Relaxed surfaces of ZrNb5C4 (C2/m)

Miller indices refer to the conventional cell with roughly a = 13.9 Å, b = 3.2 Å, c = 6.4 Å, beta = 104.6°. A slab's termination, or an adsorbate's site, needn't be the most stable one. Unless it was free, the lattice is the bulk crystal's, which may come from another functional.

A (100) slab (8 C, 10 Nb and 2 Zr atoms), relaxed in r2SCAN with the first 7 atoms held:
20
Lattice="3.1643 0 0 0 6.3803 0 0 0 26.2378" pbc="T T F"
C 1.582 1.235 11.909
Zr 0 2.898 11.981
Nb 0 6.088 11.981
C 1.582 4.561 12.054
Nb 1.582 1.346 14.184
Nb 1.582 4.387 14.24
C 0 2.871 14.264
C 1.582 4.615 7.454
Nb 0 3.149 7.62
Nb 0 6.057 7.8
C 0 2.932 9.701
Nb 1.582 1.382 9.751
Nb 1.582 4.478 9.794
C 1.582 1.193 16.411
Nb 0 2.698 16.42
Nb 0 6.085 16.368
Nb 1.582 4.361 18.324
C 0 5.913 18.575
Zr 1.582 1.186 18.657
C 0 2.866 18.696

A (100) slab (8 C, 10 Nb and 2 Zr atoms), relaxed in r2SCAN:
20
Lattice="3.1643 0 0 0 6.3803 0 0 0 26.2486" pbc="T T F"
C 0 2.922 7.423
Nb 1.582 1.422 7.635
Nb 1.582 4.411 7.67
C 1.582 1.24 9.716
Zr 0 2.896 9.817
C 1.582 4.548 9.799
Nb 0 6.085 9.846
Nb 1.582 1.348 11.992
Nb 1.582 4.401 12.035
C 0 2.877 12.079
C 1.582 1.177 14.169
Nb 0 6.034 14.214
Nb 0 2.706 14.256
Zr 1.582 1.158 16.431
Nb 1.582 4.35 16.403
C 0 5.887 16.45
C 0 2.814 16.533
Nb 0 2.632 18.614
Nb 0 6.024 18.579
C 1.582 1.133 18.826

A (11-2) slab (20 C, 25 Nb and 5 Zr atoms), relaxed in r2SCAN:
50
Lattice="7.0862 0 0 2.9808 8.4779 0 0 0 24.114" pbc="T T F"
C 7.762 2.241 7.4
C 4.898 0.762 7.492
C 2.259 6.266 7.467
C 5.156 7.746 7.514
Zr 10.045 8.458 7.529
Nb 2.784 1.301 7.716
Nb 5.697 2.738 7.693
Nb 8.583 4.288 7.734
Nb 4.381 5.784 7.821
Nb 7.27 7.149 7.774
Nb 4.961 0.699 9.778
C 2.854 1.368 9.849
Zr 7.78 2.087 9.836
C 5.636 2.833 9.818
C 8.506 4.29 9.766
Nb 9.311 6.376 9.836
Nb 5.052 7.777 9.795
C 2.973 8.416 9.818
Nb 3.528 3.458 9.892
Nb 6.385 4.895 9.861
Nb 2.813 1.409 12.005
Nb 5.681 2.858 11.988
C 6.343 4.98 12.035
C 9.201 6.41 12.003
C 7.797 2.045 12.111
C 3.57 3.475 12.079
Zr 8.499 4.227 12.057
Nb 4.231 5.597 12.126
Nb 7.1 7.046 12.109
Nb 9.99 8.466 12.057
Nb 6.385 4.997 14.222
C 6.939 0.039 14.296
Nb 4.861 0.678 14.319
Nb 7.688 2.078 14.278
Nb 3.527 3.56 14.253
C 8.493 4.165 14.348
C 4.276 5.622 14.296
Zr 9.218 6.367 14.278
C 7.058 7.087 14.265
Nb 4.952 7.756 14.336
Nb 2.642 1.306 16.34
Nb 5.532 2.671 16.293
Nb 8.416 4.167 16.38
Nb 4.215 5.717 16.421
Nb 7.129 7.154 16.398
C 4.757 0.709 16.6
C 7.653 2.189 16.647
C 5.014 7.693 16.622
Zr 9.934 8.475 16.585
C 9.236 6.214 16.714

A (001) slab (24 C, 30 Nb and 6 Zr atoms), relaxed in r2SCAN:
60
Lattice="6.3287 0 0 1.5822 6.9073 0 0 0 33.5229" pbc="T T F"
Nb 6.319 0.831 7.694
Nb 1.519 3.349 8.623
Nb 4.802 3.371 8.645
C 1.534 1.216 8.917
C 4.791 1.224 8.917
Nb 3.141 5.99 9.67
Nb 6.345 5.99 9.678
C 3.15 3.796 9.97
C 6.336 3.805 10.038
Zr 3.159 1.572 10.532
Zr 6.326 1.595 10.674
C 4.739 6.279 11.139
C 1.586 6.268 11.15
Nb 1.595 4.093 11.533
Nb 4.726 4.095 11.523
C 1.59 1.928 12.217
C 4.733 1.928 12.22
Nb 3.176 6.689 12.598
Nb 6.314 6.687 12.597
Nb 3.165 2.405 13.664
Nb 6.327 2.409 13.694
Nb 1.581 5.022 14.754
Nb 4.747 5.029 14.754
C 1.582 2.868 15.131
C 4.746 2.867 15.131
Nb 1.583 0.693 15.818
Nb 4.745 0.692 15.813
C 3.164 5.434 16.211
C 6.329 5.431 16.214
Zr 3.166 3.216 16.757
Zr 6.327 3.217 16.766
C 3.164 1.002 17.309
C 6.329 1 17.311
Nb 1.581 5.741 17.705
Nb 4.748 5.742 17.71
C 1.582 3.566 18.392
C 4.747 3.566 18.392
Nb 1.584 1.411 18.769
Nb 4.746 1.405 18.769
Nb 3.166 4.025 19.829
Nb 6.328 4.029 19.859
Nb 1.57 6.652 20.924
Nb 4.761 6.654 20.926
C 1.574 4.506 21.306
C 4.76 4.506 21.303
Nb 1.57 2.341 21.99
Nb 4.767 2.339 22
C 1.578 0.166 22.373
C 4.754 0.154 22.384
Zr 3.167 4.838 22.849
Zr 6.334 4.861 22.991
C 3.157 2.628 23.484
C 6.343 2.637 23.552
Nb 3.148 0.444 23.845
Nb 6.352 0.444 23.853
C 1.631 5.217 24.606
C 4.702 5.21 24.606
Nb 1.645 3.084 24.9
Nb 4.691 3.063 24.877
Nb 3.174 5.602 25.828

A (11-1) slab (32 C, 40 Nb and 8 Zr atoms), relaxed in r2SCAN:
80
Lattice="7.1219 0 0 2.5961 13.4304 0 0 0 26.2871" pbc="T T F"
Nb 7.011 13.244 7.72
C 4.144 6.405 8.187
C 8.898 13.18 8.162
Nb 4.178 4.342 8.305
Nb 8.99 10.909 8.531
Nb 6.315 1.984 8.732
C 6.238 4.149 8.663
Nb 4.045 8.534 8.72
C 3.941 10.8 8.691
Zr 6.232 6.414 8.914
Zr 3.899 13.133 8.886
C 1.312 2 9.091
C 6.166 8.684 9.116
Nb 5.952 10.816 9.408
Nb 1.099 4.161 9.495
C 1.263 6.4 9.537
C 6.143 13.138 9.536
Nb 3.312 1.874 9.844
Nb 8.179 8.495 9.899
Nb 3.362 6.237 10.269
Nb 8.276 12.98 10.368
Nb 5.563 4.023 10.845
Nb 3.322 10.711 10.892
C 5.462 6.183 11.05
C 3.224 12.916 11.025
Nb 0.641 1.719 11.27
Nb 5.478 8.406 11.281
C 5.428 10.609 11.518
C 7.667 3.907 11.551
Zr 5.399 12.886 11.691
Zr 7.628 6.161 11.778
C 2.789 1.733 11.942
C 7.625 8.423 11.986
Nb 7.491 10.601 12.218
Nb 2.628 3.914 12.266
C 2.713 6.15 12.406
C 7.586 12.874 12.401
Nb 4.853 1.626 12.676
Nb 2.586 8.294 12.686
Nb 2.57 12.763 13.124
Nb 4.793 6.024 13.163
Nb 7.036 3.73 13.611
Nb 4.777 10.493 13.601
C 6.899 5.913 13.886
C 4.65 12.637 13.881
Nb 2.139 1.443 14.022
Nb 6.994 8.185 14.069
C 1.978 3.624 14.345
C 6.86 10.363 14.301
Zr 6.857 12.626 14.509
Zr 1.964 5.9 14.597
C 4.222 1.449 14.736
C 1.935 8.177 14.769
Nb 4.126 3.638 15.018
Nb 9.007 10.38 15.006
C 9.023 12.604 15.237
C 4.139 5.871 15.262
Nb 6.326 1.333 15.442
Nb 4.041 8.076 15.395
Nb 6.209 5.807 15.919
Nb 4.001 12.549 16.018
Nb 1.455 3.482 16.444
Nb 6.306 10.292 16.388
C 6.1 12.387 16.75
Nb 3.668 1.196 16.792
C 1.22 5.649 16.751
Nb 8.533 7.971 16.879
C 3.455 3.357 17.197
C 8.319 10.103 17.171
Zr 3.464 5.653 17.402
Zr 8.253 12.373 17.373
C 5.651 1.207 17.624
Nb 5.574 3.372 17.555
C 3.422 7.987 17.596
Nb 3.318 10.253 17.567
Nb 5.495 7.877 17.756
Nb 0.589 1.014 17.982
C 5.587 5.607 18.125
C 3.219 12.382 18.1
Nb 7.473 5.543 18.567
